Relaxed structures from a DFT study of a vacancy of B beside a vacancy of N in free-standing monolayer h-BN

They can include metastable forms and reference structures, such as a clean host or a free molecule. Learned potentials proposed many of the starting structures, and made any amorphous part.

A slab (80 B and 80 N atoms, charge -1, net moment 1 μB), relaxed in HSE06:
160
Lattice="22.4557 0 0 -11.2278 19.4472 0 0 0 16" pbc="T T F"
B 9.965 0.002 7.943
B 12.491 0.002 7.934
B 15.019 0.002 7.932
B 17.554 0 7.937
N 2.501 14.424 7.942
N 4.999 14.414 7.937
N 7.487 14.39 7.946
B 1.253 15.144 7.939
B 3.757 15.141 7.929
B 6.256 15.134 7.932
B 8.742 15.109 7.945
N 8.746 16.535 7.929
N 11.228 16.491 7.947
N -1.255 16.584 7.939
N 1.255 16.584 7.922
N 3.763 16.581 7.915
N 6.265 16.573 7.919
B -2.514 17.299 7.946
B 0 17.299 7.928
B 2.514 17.299 7.917
B 5.027 17.297 7.917
B 7.535 17.295 7.924
B 10.016 17.265 7.934
N -2.521 18.738 7.943
N 0 18.738 7.929
N 2.521 18.738 7.921
N 5.044 18.738 7.923
N 7.569 18.739 7.93
N 10.041 18.651 7.931
B 8.899 19.436 7.943
B 4.902 0 7.966
B 7.437 0.002 7.956
N 4.886 1.446 7.978
N 7.433 1.442 7.971
N 9.964 1.441 7.962
N 12.492 1.441 7.957
N 15.023 1.442 7.957
N 17.57 1.446 7.964
N 2.288 1.465 7.982
N 20.168 1.465 7.973
B 3.593 2.15 7.992
B 6.157 2.149 7.986
B 16.299 2.149 7.978
B 18.863 2.15 7.986
B -1.001 2.208 7.996
B 1.001 2.208 7.997
B 8.697 2.15 7.98
B 11.228 2.151 7.975
B 13.759 2.151 7.974
N -1.209 3.646 8.032
N 1.209 3.646 8.028
N 3.686 3.599 8.017
N 6.195 3.593 8.011
N 8.711 3.591 8.008
N 11.228 3.591 8.007
N 13.745 3.591 8.009
N 16.261 3.592 8.014
N 18.77 3.599 8.022
B -2.46 4.338 8.042
B 2.46 4.338 8.034
B 4.944 4.309 8.025
B 7.453 4.305 8.021
B 9.969 4.304 8.021
B 12.487 4.304 8.024
B 15.003 4.304 8.028
B 17.512 4.308 8.034
B 0 4.398 8.045
N 7.467 5.747 8.042
N 9.974 5.744 8.046
N 4.967 5.756 8.043
B 6.219 6.47 8.046
B 8.721 6.463 8.049
N 6.227 7.914 8.048
B 4.985 8.646 8.042
B 7.478 8.629 8.045
N 2.496 10.108 8.033
N 4.987 10.087 8.024
N 7.479 10.068 8.029
N 9.977 10.059 8.045
B -1.249 10.83 8.047
B 1.249 10.83 8.027
B 3.746 10.82 8.013
B 6.237 10.801 8.011
B 8.73 10.785 8.024
B 11.228 10.781 8.045
N 6.236 12.239 7.982
N 8.728 12.219 7.996
N 11.228 12.212 8.02
N 13.728 12.22 8.043
N -3.745 12.259 8.04
N -1.249 12.269 8.019
N 1.249 12.268 7.996
N 3.745 12.259 7.982
B 9.979 12.938 7.993
B 12.477 12.939 8.018
B -4.997 12.976 8.032
B -2.5 12.985 8.014
B 0 12.988 7.991
B 2.5 12.985 7.972
B 4.997 12.975 7.965
B 7.488 12.956 7.973
B 14.968 12.956 8.035
N -7.487 14.39 8.008
N -4.999 14.414 8.004
N -2.501 14.424 7.984
N 0 14.427 7.96
N 9.977 14.363 7.965
N 12.479 14.363 7.991
B -6.256 15.134 7.995
B -3.757 15.141 7.982
B -1.253 15.145 7.96
B 11.228 15.085 7.966
B 13.714 15.11 7.989
N -8.746 16.535 7.97
N -6.265 16.573 7.975
N -3.763 16.581 7.96
B -7.535 17.295 7.969
B -5.027 17.297 7.963
B 12.44 17.265 7.956
N -10.041 18.651 7.953
N -7.569 18.739 7.965
N -5.044 18.738 7.958
B -8.899 19.436 7.965
N 12.482 5.744 8.053
N 14.989 5.747 8.059
N -2.481 5.786 8.068
N 0 5.825 8.067
N 2.481 5.786 8.054
N 17.489 5.756 8.063
B -3.728 6.492 8.073
B -1.248 6.523 8.073
B 1.249 6.523 8.064
B 3.729 6.492 8.052
B 11.228 6.461 8.057
B 13.735 6.463 8.065
B 16.237 6.47 8.071
N -3.736 7.936 8.083
N 3.737 7.936 8.053
N 8.726 7.903 8.054
N 11.228 7.9 8.067
N 13.73 7.903 8.079
N 16.228 7.914 8.085
N -1.248 7.961 8.077
N 1.248 7.961 8.066
B -4.985 8.646 8.084
B 9.977 8.622 8.057
B 12.479 8.622 8.072
B 14.978 8.629 8.083
B -2.496 8.668 8.078
B 0 8.676 8.067
B 2.497 8.668 8.052
N -4.987 10.087 8.08
N -2.496 10.108 8.068
N 0 10.114 8.051
N 12.478 10.059 8.066
N 14.976 10.068 8.08
B -6.237 10.802 8.072
B -3.745 10.82 8.064
B 13.726 10.786 8.064
N -6.236 12.24 8.051

A slab (80 B and 80 N atoms, charge -2), relaxed in r2SCAN+rVV10:
160
Lattice="22.4948 0 0 -11.2474 19.4811 0 0 0 16" pbc="T T F"
N -10.007 18.698 7.329
B -10.025 17.368 7.709
B -8.902 19.422 7.667
N 2.306 1.443 7.847
N 4.907 1.441 7.918
B 3.596 2.132 7.905
B 6.169 2.145 7.939
B 1.004 2.163 7.937
N 3.695 3.594 7.938
N 6.21 3.596 7.942
B 4.95 4.306 7.943
N 4.977 5.761 7.949
N 12.495 14.419 7.939
B 13.737 15.162 7.926
N -8.754 16.576 7.865
N -6.26 16.594 7.944
B -7.538 17.322 7.896
N -7.549 18.761 7.898
B -6.326 19.469 7.934
N 7.454 1.441 7.959
N 9.984 1.441 7.986
N 12.511 1.441 8.008
N 15.041 1.441 8.032
B 16.326 2.145 8.049
B 8.714 2.152 7.971
B 11.248 2.154 7.997
B 13.782 2.152 8.021
N -1.212 3.628 8.012
N 1.212 3.628 7.974
N 8.728 3.597 7.968
N 11.248 3.598 7.997
N 13.767 3.597 8.022
N 16.285 3.596 8.043
N 18.8 3.595 8.045
B -2.459 4.323 8.028
B 2.459 4.323 7.955
B 7.466 4.31 7.956
B 9.987 4.313 7.982
B 12.508 4.313 8.007
B 15.029 4.31 8.029
B 17.545 4.306 8.039
B 0 4.375 7.993
N -2.484 5.783 8.019
N 0 5.816 7.992
N 2.485 5.783 7.96
N 7.482 5.758 7.958
N 9.992 5.758 7.98
N 12.503 5.758 8.002
N 15.013 5.758 8.02
N 17.518 5.761 8.027
B -3.732 6.491 8.02
B -1.248 6.516 8.004
B 1.249 6.516 7.976
B 3.732 6.491 7.954
B 6.228 6.479 7.954
B 8.736 6.478 7.97
B 11.248 6.479 7.99
B 13.759 6.478 8.008
B 16.267 6.479 8.02
N -3.742 7.941 8.013
N 3.743 7.941 7.957
N 6.24 7.927 7.957
N 8.742 7.923 7.972
N 11.248 7.922 7.987
N 13.753 7.923 7.999
N 16.256 7.927 8.011
N -1.249 7.961 8
N 1.25 7.961 7.976
B 7.492 8.649 7.968
B 9.995 8.648 7.982
B 12.5 8.648 7.991
B 15.004 8.649 8.001
B -4.993 8.657 8.008
B -2.499 8.671 8.004
B 0 8.676 7.987
B 2.499 8.671 7.966
B 4.993 8.657 7.958
N -4.995 10.101 8
N -2.499 10.114 7.999
N 0 10.12 7.985
N 2.5 10.115 7.968
N 4.996 10.101 7.964
N 7.495 10.092 7.976
N 9.996 10.088 7.989
N 12.499 10.088 7.985
N 15.001 10.091 7.992
B -6.248 10.822 7.992
B -3.75 10.831 7.997
B -1.25 10.837 7.99
B 1.251 10.837 7.977
B 3.751 10.831 7.968
B 6.248 10.823 7.975
B 8.748 10.82 7.991
B 11.248 10.82 7.989
B 13.748 10.82 7.983
N -6.246 12.261 7.983
N -3.749 12.272 7.991
N -1.25 12.279 7.988
N 1.25 12.279 7.978
N 3.75 12.272 7.974
N 6.247 12.261 7.986
N 8.747 12.255 8.009
N 11.248 12.253 7.992
N 13.748 12.255 7.97
B -7.501 12.99 7.971
B -5.004 12.994 7.984
B -2.503 12.998 7.988
B 0 13 7.983
B 2.503 12.998 7.978
B 5.004 12.994 7.984
B 7.502 12.99 8.006
B 10.001 12.995 8.021
B 12.495 12.995 7.967
N -7.497 14.421 7.957
N -5.001 14.432 7.976
N -2.501 14.439 7.984
N 0 14.441 7.984
N 2.502 14.439 7.984
N 5.001 14.432 7.996
N 7.498 14.421 8.026
B -6.262 15.159 7.958
B -3.759 15.16 7.979
B -1.253 15.162 7.985
B 1.254 15.162 7.986
B 3.76 15.161 7.993
B 6.263 15.159 8.021
B 11.248 15.185 8.001
N -3.759 16.6 7.977
N -1.253 16.603 7.986
N 1.254 16.603 7.99
N 3.759 16.6 8
N 6.261 16.594 8.04
N 11.248 16.593 8.004
B -5.027 17.321 7.962
B -2.514 17.322 7.981
B 0 17.322 7.99
B 2.514 17.322 7.998
B 5.028 17.321 8.021
N -5.033 18.763 7.961
N -2.516 18.764 7.979
N 0 18.765 7.993
N 2.517 18.764 8.007
N 5.033 18.763 8.026
B -3.789 19.477 7.967
B -1.262 19.479 7.986
B 1.263 19.479 8.003
B 3.79 19.477 8.022
N 17.588 1.442 8.071
N 20.189 1.443 8.143
B 18.899 2.133 8.082
B -1.004 2.163 8.052
N 10 14.418 8.057
B 8.758 15.162 8.067
N 8.755 16.576 8.132
B 7.539 17.322 8.095
N 7.55 18.761 8.093
B 6.326 19.469 8.055
B 10.025 17.368 8.294
B 8.901 19.423 8.327
N 10.005 18.699 8.671

A slab (80 B and 80 N atoms, charge -2), relaxed in HSE06:
160
Lattice="22.4557 0 0 -11.2278 19.4472 0 0 0 16" pbc="T T F"
N -9.992 18.667 7.318
B -8.886 19.389 7.645
B -10.009 17.339 7.695
N 2.302 1.443 7.832
N -8.74 16.548 7.833
N 4.899 1.441 7.899
N 7.441 1.44 7.941
B 3.589 2.13 7.894
B 6.158 2.143 7.929
B 1.005 2.163 7.927
N 3.689 3.589 7.943
N 6.199 3.591 7.948
N -4.987 10.084 7.947
B -6.237 10.805 7.943
B -3.744 10.813 7.948
N -6.236 12.241 7.933
N 13.724 12.235 7.942
N -3.743 12.252 7.943
B -7.489 12.968 7.929
B -4.995 12.973 7.933
N -7.484 14.397 7.914
N -4.992 14.408 7.926
N 12.472 14.396 7.927
B -6.251 15.134 7.91
B -3.753 15.135 7.937
B 13.713 15.137 7.895
N -6.249 16.566 7.896
N -3.752 16.573 7.937
B -7.525 17.293 7.854
B -5.018 17.292 7.92
N -7.534 18.729 7.858
N -5.024 18.731 7.925
B -6.314 19.436 7.901
B -3.782 19.444 7.94
B 9.968 -0.001 7.967
B 12.488 -0.001 7.995
N 9.967 1.44 7.968
N 12.489 1.44 7.994
N 15.015 1.439 8.023
B 8.698 2.149 7.958
B 13.758 2.149 8.005
B 16.298 2.143 8.037
B -1.005 2.163 8.041
B 11.228 2.151 7.982
N -1.211 3.622 7.992
N 1.211 3.623 7.967
N 8.713 3.592 7.967
N 11.228 3.593 7.983
N 13.743 3.592 8
N 16.257 3.591 8.017
N 18.767 3.589 8.019
B -2.456 4.316 8
B 2.456 4.317 7.959
B 4.941 4.299 7.957
B 7.453 4.304 7.966
B 9.969 4.306 7.979
B 12.487 4.306 7.99
B 15.003 4.304 8.001
B 17.515 4.299 8.006
B 0 4.368 7.978
N 7.469 5.749 7.985
N 9.975 5.749 7.988
N 12.481 5.749 7.987
N 14.987 5.749 7.986
N -2.48 5.774 7.982
N 0 5.807 7.976
N 2.481 5.774 7.974
N 4.968 5.752 7.98
N 17.488 5.752 7.984
B -3.726 6.481 7.976
B -1.246 6.505 7.976
B 1.246 6.505 7.977
B 3.726 6.481 7.984
B 6.218 6.469 7.992
B 8.721 6.468 7.994
B 11.228 6.469 7.989
B 13.735 6.468 7.982
B 16.238 6.468 7.978
N -3.736 7.928 7.963
N -1.248 7.948 7.97
N 1.248 7.948 7.983
N 3.737 7.928 7.999
N 6.229 7.914 8.011
N 8.727 7.91 8.009
N 11.228 7.909 7.993
N 13.729 7.91 7.973
N 16.227 7.914 7.963
B -4.984 8.643 7.957
B 4.985 8.643 8.013
B 7.479 8.635 8.019
B 9.978 8.634 8.007
B 12.478 8.634 7.981
B 14.977 8.635 7.962
B -2.495 8.657 7.963
B 0 8.662 7.977
B 2.495 8.657 7.995
N -2.495 10.098 7.958
N 0 10.103 7.978
N 2.495 10.098 8.003
N 4.987 10.084 8.028
N 7.482 10.075 8.037
N 9.979 10.072 8.02
N 12.477 10.072 7.976
N 14.974 10.075 7.951
B -1.249 10.819 7.966
B 1.249 10.819 7.992
B 3.744 10.813 8.02
B 6.237 10.805 8.041
B 8.733 10.803 8.039
B 11.228 10.803 8
B 13.723 10.803 7.956
N 11.228 12.233 8.004
N -1.248 12.258 7.965
N 1.248 12.258 7.995
N 3.743 12.252 8.029
B -2.499 12.977 7.952
B 0 12.979 7.98
B 2.499 12.977 8.014
B 4.995 12.972 8.047
B 12.472 12.974 7.956
N -2.497 14.415 7.95
N 0 14.417 7.98
N 2.497 14.415 8.016
B -1.251 15.137 7.965
B 1.251 15.137 7.997
B 3.753 15.135 8.035
B 11.228 15.162 8.007
N -1.251 16.575 7.965
N 1.251 16.575 7.996
N 3.752 16.573 8.032
N 11.228 16.568 8.007
B -2.51 17.293 7.952
B 0 17.293 7.98
B 2.51 17.293 8.012
N -2.512 18.733 7.953
N 0 18.733 7.98
N 2.512 18.733 8.01
N 5.024 18.731 8.045
B 3.783 19.444 8.026
N 17.557 1.441 8.069
N 20.155 1.444 8.141
B 18.868 2.13 8.074
N 6.236 12.241 8.055
N 8.732 12.235 8.06
B 7.489 12.968 8.067
B 9.984 12.974 8.051
N 4.992 14.408 8.054
N 7.484 14.396 8.084
N 9.983 14.395 8.085
B 6.251 15.134 8.078
B 8.743 15.137 8.109
N 6.249 16.566 8.088
B 5.019 17.292 8.055
B 7.525 17.293 8.136
N 7.534 18.73 8.123
B 6.314 19.436 8.072
N 8.739 16.549 8.169
B 10.007 17.34 8.312
B 8.885 19.391 8.341
N 9.988 18.671 8.682

A slab (80 B and 80 N atoms, charge +1, net moment 1 μB), relaxed in HSE06:
160
Lattice="22.4557 0 0 -11.2278 19.4472 0 0 0 16" pbc="T T F"
N 9.977 14.307 7.843
N 12.479 14.307 7.842
B 11.228 14.964 7.792
N 11.228 16.378 7.758
N 11.228 12.168 7.914
B 9.976 12.873 7.906
B 12.479 12.873 7.905
B 8.77 15.073 7.932
B 13.685 15.073 7.93
B 10.093 17.16 7.923
B 12.363 17.16 7.922
N 9.976 10.027 8.032
N 12.48 10.027 8.031
B 8.728 10.749 8.031
B 11.228 10.732 7.991
B 13.728 10.749 8.029
N 8.728 12.188 7.979
N 13.728 12.188 7.977
B 7.499 12.939 8.016
B 14.957 12.939 8.013
N -7.519 14.391 8.002
N 7.519 14.391 8.005
N -8.823 16.539 7.978
N 8.823 16.539 7.979
B 2.159 0.041 8.146
B 20.297 0.041 8.146
B 11.228 6.436 8.145
N 8.721 7.881 8.122
N 11.228 7.873 8.105
N 13.735 7.881 8.121
B 7.476 8.61 8.122
B 9.976 8.589 8.087
B 12.48 8.589 8.086
B 14.98 8.61 8.12
N -4.991 10.094 8.14
N 4.991 10.094 8.143
N 7.478 10.051 8.086
N 14.978 10.051 8.083
B 6.242 10.797 8.101
B 16.214 10.797 8.098
N -6.249 12.242 8.073
N 6.249 12.242 8.076
N -3.759 12.281 8.138
N 3.76 12.281 8.14
B -5.013 12.987 8.105
B 5.013 12.987 8.108
N -5.035 14.436 8.107
N 5.035 14.436 8.109
N -2.522 14.451 8.15
B -6.292 15.141 8.073
B 6.292 15.141 8.075
B -3.783 15.16 8.138
B 3.783 15.16 8.139
N -6.344 16.598 8.106
N 6.344 16.598 8.108
B -7.611 17.3 8.083
B -5.081 17.311 8.146
B 5.081 17.311 8.147
B 7.611 17.3 8.085
N -10.506 18.61 8.074
N 10.506 18.61 8.075
N -7.768 18.752 8.141
N 7.769 18.752 8.142
B 4.794 0.007 8.17
B 7.383 0.003 8.183
B 9.948 0.001 8.188
B 12.507 0.001 8.189
B 15.073 0.003 8.184
B 17.662 0.007 8.17
N 4.812 1.439 8.19
N 7.39 1.436 8.194
N 9.95 1.436 8.196
N 12.506 1.436 8.196
N 15.066 1.437 8.194
N 17.643 1.439 8.189
N 2.184 1.461 8.185
N 20.272 1.461 8.184
B 6.123 2.145 8.195
B 8.678 2.141 8.195
B 11.228 2.14 8.195
B 13.778 2.141 8.195
B 16.333 2.145 8.194
B 3.551 2.161 8.195
B 18.905 2.161 8.195
B -0.946 2.28 8.202
B 0.947 2.28 8.202
N 3.654 3.596 8.207
N 6.166 3.58 8.197
N 8.695 3.576 8.192
N 11.228 3.575 8.19
N 13.761 3.576 8.191
N 16.29 3.58 8.196
N 18.802 3.596 8.206
N -1.197 3.682 8.227
N 1.197 3.682 8.228
B 4.928 4.31 8.201
B 7.44 4.293 8.189
B 9.964 4.286 8.183
B 12.492 4.286 8.182
B 15.016 4.293 8.188
B 17.528 4.31 8.2
B -2.453 4.371 8.221
B 2.453 4.371 8.222
B 0 4.456 8.236
N 7.456 5.731 8.176
N 9.969 5.723 8.163
N 12.487 5.723 8.162
N 15 5.731 8.174
N -2.475 5.806 8.224
N 2.476 5.806 8.225
N 4.954 5.752 8.197
N 17.502 5.752 8.196
N 0 5.864 8.242
B 8.716 6.442 8.155
B 13.74 6.442 8.153
B -3.728 6.509 8.205
B 3.728 6.509 8.206
B 6.213 6.463 8.177
B 16.243 6.463 8.175
B -1.251 6.561 8.231
B 1.251 6.561 8.231
N -3.736 7.948 8.192
N 3.736 7.948 8.194
N 6.222 7.905 8.157
N 16.234 7.905 8.155
N -1.249 7.989 8.219
N 1.25 7.989 8.219
B -4.987 8.652 8.163
B -2.5 8.694 8.197
B 0 8.708 8.212
B 2.501 8.694 8.199
B 4.987 8.652 8.165
N -2.501 10.131 8.179
N 0 10.143 8.194
N 2.501 10.131 8.18
B -3.753 10.837 8.152
B 3.753 10.837 8.154
B -1.253 10.857 8.18
B 1.253 10.857 8.181
N -1.255 12.297 8.166
N 1.255 12.297 8.167
B -2.511 13.008 8.151
B 0 13.014 8.165
B 2.511 13.008 8.153
N 0 14.455 8.161
N 2.522 14.451 8.151
B -1.262 15.166 8.16
B 1.262 15.166 8.16
N -3.812 16.603 8.152
N -1.271 16.605 8.167
N 1.271 16.605 8.167
N 3.812 16.604 8.153
B -2.542 17.311 8.168
B 0 17.311 8.174
B 2.542 17.311 8.169
N -2.563 18.747 8.182
N 0 18.747 8.185
N 2.563 18.747 8.182
N -5.141 18.75 8.17
N 5.142 18.75 8.17

A slab (80 B and 80 N atoms, charge +1, net moment 1 μB), relaxed in HSE06:
160
Lattice="22.4557 0 0 -11.2278 19.4472 0 0 0 16" pbc="T T F"
N 9.916 18.633 7.791
B 3.726 2.169 7.947
N 3.724 3.605 7.931
N 6.224 3.599 7.94
B 4.99 4.327 7.933
B 7.482 4.319 7.944
B 2.512 4.361 7.941
N 2.494 5.783 7.943
N 4.984 5.763 7.931
N 7.48 5.756 7.939
B 3.751 6.501 7.937
B 6.239 6.483 7.935
B 8.732 6.475 7.948
N 3.743 7.933 7.941
N 6.236 7.92 7.938
N 8.731 7.913 7.948
B 4.995 8.65 7.94
B 7.486 8.637 7.943
N 4.991 10.086 7.943
N 7.484 10.075 7.943
B 3.747 10.813 7.947
B 6.24 10.801 7.942
B 8.733 10.789 7.948
N 6.238 12.24 7.939
N 8.731 12.227 7.942
N 3.745 12.251 7.947
B 4.994 12.967 7.94
B 7.487 12.952 7.935
N 4.996 14.408 7.936
N 7.487 14.394 7.926
N 9.979 14.375 7.946
B 3.748 15.13 7.944
B 6.244 15.121 7.927
B 8.736 15.098 7.924
N 8.737 16.543 7.907
N 3.753 16.573 7.944
N 6.251 16.567 7.924
B 10.005 17.228 7.915
B 5.002 17.287 7.938
B 7.5 17.276 7.915
N 5.013 18.732 7.948
N 7.516 18.729 7.929
B 8.773 19.44 7.932
B 7.472 0 7.989
B 9.976 0.001 7.978
B 12.48 0.001 7.97
B 14.983 0.001 7.963
B 17.487 -0.002 7.952
N 2.422 1.442 7.958
N 4.955 1.443 7.97
N 7.466 1.442 7.971
N 9.974 1.441 7.972
N 12.481 1.441 7.975
N 14.988 1.442 7.978
N 17.499 1.444 7.985
N 20.029 1.445 8.001
B 6.222 2.161 7.96
B 8.724 2.158 7.965
B 11.227 2.158 7.973
B 13.73 2.159 7.981
B 16.232 2.162 7.991
B 18.727 2.172 8.007
B 1.316 2.269 7.963
B 21.14 2.268 7.996
N -1.232 3.644 8.003
N 1.23 3.644 7.956
N 8.725 3.597 7.955
N 11.227 3.597 7.972
N 13.729 3.597 7.99
N 16.23 3.6 8.009
N 18.729 3.607 8.022
B 9.978 4.316 7.961
B 12.476 4.316 7.982
B 14.972 4.319 8.003
B 17.464 4.329 8.019
B -2.514 4.362 8.016
B -0.001 4.39 7.98
N -2.495 5.783 8.014
N -0.001 5.797 7.98
N 9.978 5.754 7.958
N 12.476 5.754 7.984
N 14.974 5.757 8.008
N 17.47 5.764 8.021
B -3.752 6.501 8.018
B -1.255 6.518 7.997
B 1.254 6.518 7.961
B 11.227 6.473 7.971
B 13.722 6.475 7.997
B 16.215 6.483 8.015
N -3.744 7.933 8.014
N -1.249 7.943 7.995
N 1.249 7.943 7.963
N 11.227 7.911 7.971
N 13.724 7.913 7.998
N 16.219 7.92 8.013
B -4.995 8.65 8.013
B 9.98 8.63 7.959
B 12.475 8.63 7.986
B 14.969 8.637 8.006
B -2.501 8.662 8.004
B 0 8.667 7.979
B 2.501 8.662 7.952
N -4.991 10.086 8.01
N -2.497 10.096 8.002
N 0 10.099 7.978
N 2.497 10.096 7.954
N 9.979 10.068 7.958
N 12.476 10.068 7.988
N 14.972 10.074 8.006
B -3.746 10.813 8.006
B -1.249 10.819 7.99
B 1.25 10.819 7.965
B 11.228 10.784 7.974
B 13.723 10.788 8.001
B 16.216 10.8 8.01
N -6.237 12.239 8.012
N 11.228 12.222 7.976
N 13.725 12.227 8.009
N -3.744 12.251 8.006
N -1.248 12.256 7.989
N 1.249 12.256 7.965
B 9.979 12.937 7.954
B 12.477 12.936 8
B -4.993 12.966 8.012
B -2.498 12.974 7.999
B 0 12.977 7.977
B 2.498 12.974 7.954
B 14.97 12.95 8.018
N -7.485 14.392 8.032
N -4.994 14.407 8.017
N -2.498 14.414 8
N 0 14.415 7.977
N 2.499 14.414 7.953
N 12.478 14.374 8.016
B -6.242 15.12 8.03
B -3.747 15.13 8.01
B -1.249 15.134 7.988
B 1.25 15.134 7.964
B 11.228 15.075 7.984
B 13.722 15.095 8.04
N 11.229 16.51 7.989
N -6.249 16.565 8.036
N -3.752 16.572 8.01
N -1.251 16.574 7.987
N 1.251 16.574 7.965
B -5.001 17.286 8.019
B -2.501 17.291 7.996
B 0 17.292 7.975
B 2.502 17.291 7.956
N -7.515 18.727 8.038
N -5.013 18.731 8.007
N -2.507 18.732 7.988
N 0 18.732 7.975
N 2.506 18.732 7.963
B -8.774 19.434 8.043
B -6.259 19.444 8.007
N -8.733 16.539 8.066
B 12.455 17.223 8.069
B -7.498 17.274 8.053
N -9.91 18.626 8.209

A slab (80 B and 80 N atoms), relaxed in HSE06:
160
Lattice="22.4557 0 0 -11.2278 19.4472 0 0 0 16" pbc="T T F"
N 12.477 14.318 7.939
B 11.228 14.996 7.928
B 13.686 15.091 7.947
N 11.228 16.399 7.91
N -8.81 16.539 7.945
B 10.085 17.206 7.946
B 12.37 17.206 7.938
B 2.105 0.009 7.981
B 4.782 -0.001 7.985
B 7.379 -0.001 7.986
B 9.947 -0.001 7.987
B 12.508 -0.001 7.99
B 15.077 -0.001 7.992
B 17.673 -0.001 7.991
B 20.351 0.009 7.986
N 4.812 1.437 7.998
N 7.39 1.435 7.996
N 9.95 1.435 7.994
N 12.506 1.435 7.993
N 15.066 1.435 7.994
N 17.644 1.437 7.995
N 2.183 1.459 8
N 20.273 1.459 7.997
B 3.534 2.146 8.01
B 6.113 2.138 8.006
B 8.674 2.138 8.002
B 11.228 2.138 7.999
B 13.782 2.138 7.998
B 16.343 2.138 7.999
B 18.922 2.146 8.002
B -0.951 2.268 8.007
B 0.952 2.268 8.011
N 3.651 3.592 8.032
N 6.165 3.578 8.026
N 8.694 3.575 8.018
N 11.228 3.574 8.012
N 13.762 3.575 8.008
N 16.291 3.578 8.009
N 18.805 3.592 8.014
N -1.196 3.683 8.024
N 1.197 3.683 8.033
B 4.921 4.303 8.04
B 7.436 4.289 8.032
B 9.963 4.284 8.023
B 12.493 4.284 8.016
B 15.02 4.289 8.014
B 17.535 4.303 8.017
B -2.449 4.364 8.027
B 0 4.449 8.041
B 2.449 4.364 8.045
N 9.969 5.723 8.038
N 12.487 5.723 8.027
N 15.001 5.73 8.023
N 17.503 5.75 8.028
N -2.475 5.805 8.044
B 11.228 6.437 8.036
B 13.741 6.442 8.027
B -3.726 6.505 8.041
B 16.246 6.461 8.028
N -3.735 7.947 8.048
N 11.228 7.875 8.039
N 13.735 7.882 8.029
N 16.234 7.904 8.031
B 9.975 8.594 8.045
B 12.481 8.594 8.029
B 14.981 8.612 8.026
B -4.986 8.651 8.037
N 9.976 10.032 8.034
N 12.48 10.031 8.017
N -4.99 10.093 8.031
N 14.978 10.053 8.017
B 11.228 10.743 8.013
B -3.752 10.836 8.037
B 8.729 10.758 8.038
B 13.727 10.757 8.006
B 16.215 10.799 8.016
N -6.247 12.242 8.001
N 6.247 12.243 8.049
N 8.729 12.194 8.015
N 11.228 12.176 7.984
N 13.727 12.194 7.985
N -3.756 12.277 8.024
N -1.254 12.293 8.047
B 7.499 12.947 8.021
B 9.978 12.89 7.982
B 12.478 12.89 7.968
B 14.957 12.947 7.982
B -5.011 12.987 8.005
B -2.51 13.006 8.027
B 0 13.011 8.046
B 5.012 12.988 8.049
N 9.978 14.318 7.951
N -7.514 14.392 7.966
N -5.027 14.432 7.991
N -2.518 14.447 8.011
N 2.518 14.447 8.035
N 5.028 14.432 8.029
N 7.514 14.392 7.999
N 0 14.451 8.026
B -6.288 15.144 7.976
B 6.288 15.144 8.009
B 8.77 15.091 7.968
B -3.781 15.158 7.995
B -1.261 15.163 8.01
B 1.262 15.163 8.022
B 3.781 15.158 8.024
N 8.81 16.538 7.962
N -6.33 16.593 7.973
N -3.804 16.6 7.986
N -1.269 16.602 7.995
N 1.269 16.602 8.004
N 3.804 16.6 8.007
N 6.33 16.593 7.998
B -7.608 17.303 7.965
B -5.08 17.308 7.979
B -2.541 17.309 7.987
B 0 17.308 7.995
B 2.541 17.308 8
B 5.08 17.308 7.999
B 7.608 17.303 7.983
N -10.402 18.619 7.967
N 10.402 18.619 7.972
N -7.755 18.748 7.977
N -5.136 18.748 7.981
N -2.561 18.745 7.984
N 0 18.745 7.988
N 2.561 18.745 7.991
N 5.137 18.747 7.992
N 7.755 18.748 7.987
N 4.953 5.75 8.062
N 7.455 5.73 8.051
N 2.475 5.805 8.068
N 0 5.863 8.062
B 8.715 6.442 8.05
B 3.726 6.505 8.074
B 6.21 6.461 8.064
B -1.25 6.556 8.06
B 1.25 6.556 8.074
N 3.735 7.947 8.088
N 6.222 7.904 8.077
N 8.721 7.882 8.058
N -1.249 7.988 8.071
N 1.249 7.988 8.087
B 7.475 8.613 8.067
B -2.499 8.691 8.059
B 0 8.704 8.08
B 2.5 8.691 8.09
B 4.986 8.651 8.084
N -2.5 10.129 8.055
N 0 10.141 8.078
N 2.5 10.129 8.089
N 4.99 10.094 8.083
N 7.478 10.053 8.062
B 3.752 10.836 8.081
B 6.242 10.799 8.066
B -1.252 10.854 8.061
B 1.252 10.854 8.078
N 1.254 12.293 8.064
N 3.757 12.278 8.066
B 2.51 13.006 8.056
